Relaxed crystal structures

Sc2NiRu2Si (Cmcm), relaxed in PBEsol:
{"group": "Cmcm", "cell": {"a": 5.234, "b": 8.857, "c": 7.64}, "sites": [["Sc", "8f", 0, 0.3303, 0.0624], ["Ru", "8g", 0.2591, 0.0824, 0.25], ["Ni", "4c", 0, 0.8302, 0.25], ["Si", "4a", 0, 0, 0]]}

Sc2CoRu2Si (Cmcm), relaxed in PBEsol:
{"group": "Cmcm", "cell": {"a": 5.21, "b": 8.865, "c": 7.629}, "sites": [["Sc", "8f", 0, 0.3301, 0.0634], ["Ru", "8g", 0.2608, 0.0855, 0.25], ["Co", "4c", 0, 0.8337, 0.25], ["Si", "4a", 0, 0, 0]]}
